Relaxed structures: Ibam SiS2(100) on R-3m Ge4As2Te7(0001)

2 cells of SiS2(100) on 7 of Ge4As2Te7(0001), with [011] along [41-50]; the film is strained by +0.0% and −0.8% in the plane and +0.1% along its normal. The learned potential PET-MAD placed the film on the substrate, for up to three pairs of terminations. DFT then relaxed up to 6 Å on each side of the interface, with the rest of the substrate held and the rest of the film rigid, and the same atoms of each slab alone.

The interface (14 As, 28 Ge, 56 S, 28 Si and 49 Te atoms), relaxed in r2SCAN+rVV10:
175
Lattice="-2.0711 10.762 0 -8.2846 -7.1746 0 0 0 56" pbc="T T F"
Te -8.283 -7.174 6.514
Te -6.212 -3.586 6.514
Te -8.283 0.001 6.514
Te -4.141 0.001 6.514
Te -6.212 3.588 6.514
Te -2.07 3.588 6.514
Te -4.141 7.176 6.514
As -8.284 -4.783 8.051
As -6.213 -1.195 8.051
As -2.07 -1.195 8.051
As -8.284 2.392 8.051
As -4.141 2.392 8.051
As -6.213 5.979 8.051
As -2.07 5.979 8.051
Te -8.28 -2.39 9.887
Te -4.138 -2.39 9.887
Te -6.209 1.198 9.887
Te -2.067 1.198 9.887
Te -8.28 4.785 9.887
Te -4.138 4.785 9.887
Te -2.067 8.372 9.887
Ge -6.213 -3.587 11.551
Ge -8.285 0 11.551
Ge -4.142 0 11.551
Ge 0 0 11.551
Ge -6.213 3.587 11.551
Ge -2.071 3.587 11.551
Ge -4.142 7.175 11.551
Te -8.285 -4.783 13.347
Te -6.213 -1.196 13.347
Te -2.071 -1.196 13.347
Te -8.285 2.392 13.347
Te -4.142 2.392 13.347
Te -6.213 5.979 13.347
Te -2.071 5.979 13.347
Ge -8.285 -2.392 15.06
Ge -4.142 -2.392 15.06
Ge -6.213 1.196 15.06
Ge -2.071 1.196 15.06
Ge -8.285 4.783 15.06
Ge -4.142 4.783 15.06
Ge -2.071 8.37 15.06
Te -6.213 -3.587 16.82
Te -8.285 0 16.82
Te -4.142 0 16.82
Te 0 0 16.82
Te -6.213 3.587 16.82
Te -2.071 3.587 16.82
Te -4.142 7.175 16.82
Ge -8.285 -4.783 18.581
Ge -6.213 -1.196 18.581
Ge -2.071 -1.196 18.581
Ge -8.285 2.392 18.581
Ge -4.142 2.392 18.581
Ge -6.213 5.979 18.581
Ge -2.071 5.979 18.581
Te -8.285 -2.392 20.294
Te -4.142 -2.392 20.294
Te -6.213 1.196 20.294
Te -2.071 1.196 20.294
Te -8.285 4.783 20.294
Te -4.142 4.783 20.294
Te -2.071 8.37 20.294
Ge -6.213 -3.587 22.089
Ge -8.285 0 22.089
Ge -4.142 0 22.089
Ge 0 0 22.089
Ge -6.213 3.587 22.089
Ge -2.071 3.587 22.089
Ge -4.142 7.175 22.089
Te -8.281 -4.787 23.75
Te -6.219 -1.189 23.769
Te -2.072 -1.195 23.782
Te -8.296 2.389 23.765
Te -4.136 2.394 23.79
Te -6.207 5.994 23.778
Te -2.069 5.981 23.766
As -8.298 -2.39 25.614
As -4.14 -2.429 25.611
As -6.199 1.18 25.615
As -2.099 1.209 25.628
As -8.303 4.781 25.627
As -4.165 4.782 25.64
As -2.061 8.373 25.615
Te -6.223 -3.601 27.131
Te -8.268 -0.035 27.121
Te -4.144 0.049 27.125
Te -10.313 3.584 27.144
Te -6.212 3.61 27.137
Te -4.17 7.19 27.143
Te -2.074 3.602 27.154
S -1.994 -0.26 30.253
S -7.057 1.597 30.349
S -2.114 7.506 30.252
S -5.332 -1.538 30.358
Si -3.086 9.006 31.407
Si -3.625 -0.908 31.461
Si -6.195 0.033 31.506
Si -8.764 0.977 31.455
S -7.893 -0.566 32.642
S -4.499 0.638 32.641
S -9.717 2.528 32.562
S -4.735 8.312 32.571
S -6.066 -3.84 33.095
S -1.105 2.115 33.081
S -6.283 3.911 33.09
S -2.96 5.132 33.086
Si -7.729 -4.455 34.271
Si -2.032 3.622 34.265
Si -4.621 4.522 34.271
Si -7.21 5.414 34.276
S -8.653 -2.936 35.445
S -3.696 3 35.44
S -8.878 4.787 35.445
S -5.545 6.037 35.45
S -5.243 -1.485 35.864
S -1.913 -0.242 35.864
S -7.091 1.552 35.864
S -2.137 7.483 35.864
Si -3.578 -0.863 37.035
Si -6.168 0.033 37.035
Si -8.756 0.93 37.035
Si -3.061 9.001 37.035
S -7.833 -0.588 38.206
S -4.503 0.652 38.208
S -9.681 2.446 38.208
S -4.726 8.38 38.206
S -6.055 -3.829 38.657
S -1.101 2.102 38.658
S -6.279 3.896 38.658
S -2.948 5.139 38.657
Si -7.72 -4.451 39.828
Si -2.025 3.62 39.828
Si -4.613 4.518 39.828
Si -7.203 5.414 39.828
S -8.646 -2.935 41.001
S -3.691 2.999 40.999
S -8.869 4.793 40.999
S -5.539 6.033 41.001
S -5.243 -1.485 41.451
S -1.913 -0.242 41.45
S -7.091 1.552 41.45
S -2.137 7.483 41.451
Si -3.578 -0.863 42.621
Si -6.168 0.033 42.621
Si -8.756 0.93 42.621
Si -3.061 9.001 42.621
S -7.833 -0.588 43.792
S -4.503 0.652 43.794
S -9.681 2.446 43.794
S -4.726 8.38 43.792
S -6.041 -3.836 44.241
S -1.089 2.09 44.248
S -6.266 3.883 44.248
S -2.934 5.133 44.241
Si -7.705 -4.459 45.412
Si -2.01 3.616 45.412
Si -4.598 4.509 45.412
Si -7.188 5.409 45.412
S -8.631 -2.944 46.589
S -3.672 3.001 46.593
S -8.85 4.795 46.593
S -5.524 6.024 46.589
S -5.234 -1.527 47.148
S -1.891 -0.246 47.136
S -7.069 1.547 47.136
S -2.127 7.441 47.148
Si -3.56 -0.882 48.294
Si -6.15 0.017 48.294
Si -8.738 0.912 48.294
Si -3.043 8.985 48.294
S -7.816 -0.609 49.465
S -4.48 0.649 49.456
S -9.658 2.442 49.456
S -4.709 8.359 49.465

The strained slab of Ibam SiS2(100) alone (56 S and 28 Si atoms), relaxed in r2SCAN+rVV10:
84
Lattice="-2.0711 10.762 0 -8.2846 -7.1746 0 0 0 33.6" pbc="T T F"
S -5.207 -1.498 7.171
S -1.876 -0.248 7.179
S -7.053 1.546 7.18
S -2.1 7.469 7.172
Si -3.543 -0.877 8.34
Si -6.132 0.019 8.34
Si -8.721 0.917 8.341
Si -3.026 8.988 8.34
S -7.805 -0.622 9.495
S -4.463 0.655 9.502
S -9.641 2.448 9.503
S -4.698 8.345 9.495
S -6.029 -3.839 10.041
S -1.069 2.107 10.039
S -6.248 3.901 10.04
S -2.922 5.13 10.042
Si -7.692 -4.454 11.22
Si -1.997 3.616 11.219
Si -4.586 4.514 11.219
Si -7.175 5.41 11.22
S -8.616 -2.933 12.392
S -3.664 2.992 12.39
S -8.842 4.784 12.39
S -5.509 6.034 12.393
S -5.229 -1.482 12.834
S -1.898 -0.238 12.833
S -7.076 1.555 12.833
S -2.122 7.487 12.834
Si -3.563 -0.86 14.004
Si -6.153 0.036 14.004
Si -8.741 0.934 14.004
Si -3.046 9.005 14.004
S -7.819 -0.585 15.175
S -4.489 0.656 15.177
S -9.667 2.449 15.177
S -4.712 8.383 15.175
S -6.041 -3.826 15.626
S -1.087 2.106 15.627
S -6.264 3.899 15.627
S -2.934 5.143 15.626
Si -7.706 -4.447 16.797
Si -2.011 3.624 16.797
Si -4.599 4.521 16.797
Si -7.188 5.417 16.797
S -8.631 -2.932 17.97
S -3.676 3.003 17.968
S -8.854 4.796 17.968
S -5.524 6.037 17.97
S -5.229 -1.482 18.42
S -1.898 -0.238 18.419
S -7.076 1.555 18.419
S -2.122 7.487 18.42
Si -3.563 -0.86 19.59
Si -6.153 0.036 19.59
Si -8.741 0.934 19.59
Si -3.046 9.005 19.59
S -7.819 -0.585 20.761
S -4.489 0.656 20.763
S -9.667 2.449 20.763
S -4.712 8.383 20.761
S -6.026 -3.832 21.21
S -1.074 2.093 21.217
S -6.252 3.887 21.217
S -2.92 5.136 21.21
Si -7.691 -4.456 22.381
Si -1.995 3.619 22.381
Si -4.584 4.513 22.381
Si -7.173 5.413 22.381
S -8.617 -2.941 23.558
S -3.657 3.004 23.562
S -8.835 4.798 23.562
S -5.51 6.027 23.558
S -5.219 -1.524 24.117
S -1.876 -0.243 24.105
S -7.054 1.551 24.105
S -2.113 7.444 24.117
Si -3.546 -0.879 25.263
Si -6.135 0.02 25.263
Si -8.724 0.915 25.263
Si -3.029 8.988 25.263
S -7.801 -0.606 26.434
S -4.466 0.652 26.424
S -9.644 2.446 26.424
S -4.695 8.362 26.434
